Relaxed structures: P63mc InN(10-10) on P-3m1 Sm2O2S(0001)

2 cells of InN(10-10) on 3 of Sm2O2S(0001), with [1-213] along [1-100]; the film is strained by +2.0% and −4.8% in the plane and +1.6% along its normal. The learned potential PET-MAD placed the film on the substrate, for up to three pairs of terminations. DFT then relaxed up to 6 Å on each side of the interface, with the rest of the substrate held and the rest of the film rigid, and the same atoms of each slab alone.

The interface (32 In, 32 N, 18 O, 9 S and 18 Sm atoms), relaxed in r2SCAN+rVV10:
109
Lattice="0 6.741 0 -5.8379 -3.3705 0 0 0 56" pbc="T T F"
O -3.893 2.246 6.552
O -0.001 2.246 6.552
O -1.946 5.616 6.552
Sm -1.947 1.122 7.108
Sm -3.893 4.492 7.108
Sm -0.001 4.492 7.108
S -3.894 0.001 8.957
S -0.002 0.001 8.957
S -1.948 3.371 8.957
Sm -1.95 -1.125 10.803
Sm -3.896 2.245 10.803
Sm -0.004 2.245 10.803
O -3.892 -2.247 11.339
O -1.946 1.123 11.339
O 0 4.494 11.339
O -1.946 -1.124 13.074
O -3.892 2.247 13.074
O 0 2.247 13.074
Sm -3.892 -2.247 13.677
Sm -1.946 1.123 13.677
Sm 0 4.494 13.677
S -3.892 0 15.567
S 0 0 15.567
S -1.946 3.37 15.567
Sm -1.946 -1.124 17.456
Sm -3.892 2.247 17.456
Sm 0 2.247 17.456
O -3.892 -2.247 18.059
O -1.946 1.123 18.059
O 0 4.494 18.059
O -1.946 -1.124 19.794
O -3.892 2.247 19.794
O 0 2.247 19.794
Sm -1.943 1.135 20.392
Sm -3.881 4.482 20.394
Sm -0.014 4.498 20.395
S -2.008 3.371 22.237
S -3.794 0.016 22.311
S -0.009 6.708 22.3
Sm -5.825 -1.065 23.887
Sm -4.011 2.141 24.306
Sm -1.958 -1.078 24.399
O -0.157 4.39 24.587
O -1.801 1.415 24.836
O -3.92 4.416 24.928
N -4.458 1.783 26.738
N -1.946 -0.514 26.768
In -1.098 1.447 26.931
In -3.633 3.722 27.018
In -3.721 0.088 27.812
In -0.531 5.021 27.755
N -4.992 -1.681 27.88
N -1.76 3.237 27.865
N -3.271 0.709 29.846
N -0.346 5.75 29.822
In -5.177 -2.457 29.906
In -2.216 2.601 29.891
In -2.182 -0.788 30.919
In -5.105 0.909 30.943
N -3.311 4.103 30.945
N -0.387 2.427 30.981
N -1.831 -0.129 32.958
N -4.75 1.556 32.958
In -0.746 1.749 32.971
In -3.665 3.434 32.971
N -4.75 -1.814 34.066
In -3.664 0.064 34.053
N -1.831 3.242 34.066
In -0.745 5.12 34.053
In -5.125 -2.464 36.085
N -3.29 0.713 36.072
In -2.206 2.592 36.085
N -0.371 5.769 36.072
In -2.205 -0.779 37.167
In -5.124 0.906 37.167
N -0.371 2.399 37.18
N -3.29 4.085 37.18
N -1.831 -0.129 39.185
N -4.75 1.556 39.185
In -0.746 1.749 39.199
In -3.665 3.434 39.199
N -4.75 -1.814 40.294
In -3.664 0.064 40.28
N -1.831 3.242 40.294
In -0.745 5.12 40.28
In -5.125 -2.464 42.313
N -3.29 0.713 42.299
In -2.206 2.592 42.313
N -0.371 5.769 42.299
In -2.205 -0.779 43.395
In -5.124 0.906 43.395
N -0.371 2.399 43.408
N -3.29 4.085 43.408
N -1.821 -0.116 45.41
N -4.74 1.569 45.41
In -0.736 1.766 45.44
In -3.655 3.451 45.44
In -3.672 0.046 46.443
In -0.753 5.102 46.443
N -4.751 -1.819 46.538
N -1.832 3.236 46.538
N -3.279 0.725 48.521
N -0.36 5.781 48.521
In -5.123 -2.464 48.63
In -2.204 2.592 48.63
In -2.308 -0.966 49.307
In -5.227 0.719 49.307
N -0.39 2.365 49.652
N -3.309 4.05 49.652

The strained slab of P63mc InN(10-10) alone (32 In and 32 N atoms), relaxed in r2SCAN+rVV10:
64
Lattice="0 6.741 0 -5.8379 -3.3705 0 0 0 36" pbc="T T F"
N -1.842 -0.175 6.529
N -4.761 1.509 6.529
In -0.839 1.559 6.853
In -3.758 3.244 6.853
In -3.656 0.053 7.554
In -0.737 5.109 7.554
N -4.73 -1.81 7.667
N -1.812 3.246 7.667
In -5.125 -2.491 9.73
N -3.283 0.7 9.65
In -2.206 2.564 9.73
N -0.364 5.755 9.65
In -2.189 -0.775 10.741
In -5.107 0.91 10.741
N -0.354 2.401 10.775
N -3.273 4.086 10.775
N -1.822 -0.138 12.775
N -4.74 1.547 12.775
In -0.737 1.74 12.788
In -3.656 3.426 12.788
N -4.74 -1.822 13.883
In -3.655 0.055 13.87
N -1.822 3.233 13.883
In -0.736 5.111 13.87
In -5.116 -2.473 15.902
N -3.281 0.705 15.889
In -2.197 2.583 15.902
N -0.362 5.76 15.889
In -2.196 -0.788 16.984
In -5.115 0.898 16.984
N -0.362 2.391 16.997
N -3.281 4.076 16.997
N -1.822 -0.138 19.003
N -4.74 1.547 19.003
In -0.737 1.74 19.016
In -3.656 3.426 19.016
N -4.74 -1.822 20.111
In -3.655 0.055 20.098
N -1.822 3.233 20.111
In -0.736 5.111 20.098
In -5.116 -2.473 22.13
N -3.281 0.705 22.116
In -2.197 2.583 22.13
N -0.362 5.76 22.116
In -2.196 -0.788 23.212
In -5.115 0.898 23.212
N -0.362 2.391 23.225
N -3.281 4.076 23.225
N -1.812 -0.125 25.227
N -4.731 1.56 25.227
In -0.727 1.757 25.257
In -3.646 3.442 25.257
In -3.663 0.037 26.26
In -0.744 5.093 26.26
N -4.742 -1.828 26.355
N -1.823 3.228 26.355
N -3.27 0.716 28.338
N -0.351 5.772 28.338
In -5.114 -2.473 28.447
In -2.195 2.583 28.447
In -2.299 -0.975 29.125
In -5.218 0.71 29.125
N -0.381 2.356 29.469
N -3.3 4.041 29.469
